Relaxed crystal structures

La11V4O26 (P-1), relaxed in r2SCAN+U:
{"group": "P-1", "cell": {"a": 7.085, "b": 10.19, "c": 10.285, "alpha": 77.72, "beta": 71.59, "gamma": 69.95}, "sites": [["La", "1a", 0, 0, 0], ["La", "2i", 0.0885, 0.6545, 0.8397], ["La", "2i", 0.2199, 0.0156, 0.5951], ["La", "2i", 0.3238, 0.3635, 0.3412], ["La", "2i", 0.3766, 0.0291, 0.1934], ["La", "2i", 0.48, 0.6694, 0.0464], ["V", "2i", 0.0985, 0.318, 0.8075], ["V", "2i", 0.2219, 0.7276, 0.4567], ["O", "2i", 0.0152, 0.9058, 0.7995], ["O", "2i", 0.0188, 0.4627, 0.6963], ["O", "2i", 0.0308, 0.2704, 0.4989], ["O", "2i", 0.103, 0.7355, 0.0642], ["O", "2i", 0.1746, 0.392, 0.9158], ["O", "2i", 0.196, 0.9056, 0.406], ["O", "2i", 0.2663, 0.2736, 0.1684], ["O", "2i", 0.2684, 0.1552, 0.7519], ["O", "2i", 0.3238, 0.6841, 0.5974], ["O", "2i", 0.3607, 0.6311, 0.3242], ["O", "2i", 0.3619, 0.9199, 0.0095], ["O", "2i", 0.443, 0.5797, 0.8663], ["O", "2i", 0.4503, 0.1078, 0.3851]]}

La11V4O26 (P1), relaxed in r2SCAN+U:
{"group": "P1", "cell": {"a": 7.082, "b": 10.204, "c": 10.28, "alpha": 77.69, "beta": 71.56, "gamma": 69.91}, "sites": [["La", "1a", 0, 0, 0], ["La", "1a", 0.0792, 0.6377, 0.8475], ["La", "1a", 0.9021, 0.3309, 0.1677], ["La", "1a", 0.2132, 0.0002, 0.6093], ["La", "1a", 0.7732, 0.9716, 0.4191], ["La", "1a", 0.316, 0.3505, 0.3575], ["La", "1a", 0.6669, 0.6248, 0.6752], ["La", "1a", 0.3656, 0.0177, 0.2081], ["La", "1a", 0.6148, 0.9576, 0.8224], ["La", "1a", 0.4628, 0.6584, 0.0635], ["La", "1a", 0.5042, 0.3197, 0.9695], ["V", "1a", 0.0875, 0.3077, 0.8167], ["V", "1a", 0.8859, 0.6721, 0.2092], ["V", "1a", 0.2129, 0.7162, 0.4712], ["V", "1a", 0.7699, 0.2606, 0.5584], ["O", "1a", 0.0052, 0.8912, 0.8123], ["O", "1a", 0.9748, 0.081, 0.2122], ["O", "1a", 0.0167, 0.4607, 0.708], ["O", "1a", 0.9758, 0.5342, 0.3195], ["O", "1a", 0.0228, 0.2587, 0.5182], ["O", "1a", 0.9594, 0.7197, 0.519], ["O", "1a", 0.0804, 0.732, 0.0901], ["O", "1a", 0.879, 0.2586, 0.9532], ["O", "1a", 0.1575, 0.3831, 0.9347], ["O", "1a", 0.8055, 0.6007, 0.1066], ["O", "1a", 0.1852, 0.8939, 0.4184], ["O", "1a", 0.7934, 0.083, 0.6079], ["O", "1a", 0.2526, 0.2615, 0.1868], ["O", "1a", 0.7203, 0.7127, 0.8502], ["O", "1a", 0.2437, 0.1313, 0.7778], ["O", "1a", 0.7024, 0.8186, 0.2799], ["O", "1a", 0.3172, 0.6753, 0.6109], ["O", "1a", 0.6711, 0.3051, 0.4165], ["O", "1a", 0.3487, 0.6176, 0.3404], ["O", "1a", 0.6279, 0.357, 0.691], ["O", "1a", 0.3547, 0.907, 0.0253], ["O", "1a", 0.63, 0.0675, 1.0065], ["O", "1a", 0.4251, 0.5706, 0.8832], ["O", "1a", 0.5411, 0.4104, 0.1497], ["O", "1a", 0.4439, 0.0951, 0.3999], ["O", "1a", 0.5433, 0.8797, 0.6303]]}

Mg6VO8 (Fm-3m), relaxed in r2SCANh:
{"group": "Fm-3m", "cell": {"a": 8.376}, "sites": [["Mg", "24d", 0, 0.25, 0.25], ["V", "4a", 0, 0, 0], ["O", "8c", 0.25, 0.25, 0.25], ["O", "24e", 0.2301, 0, 0]]}
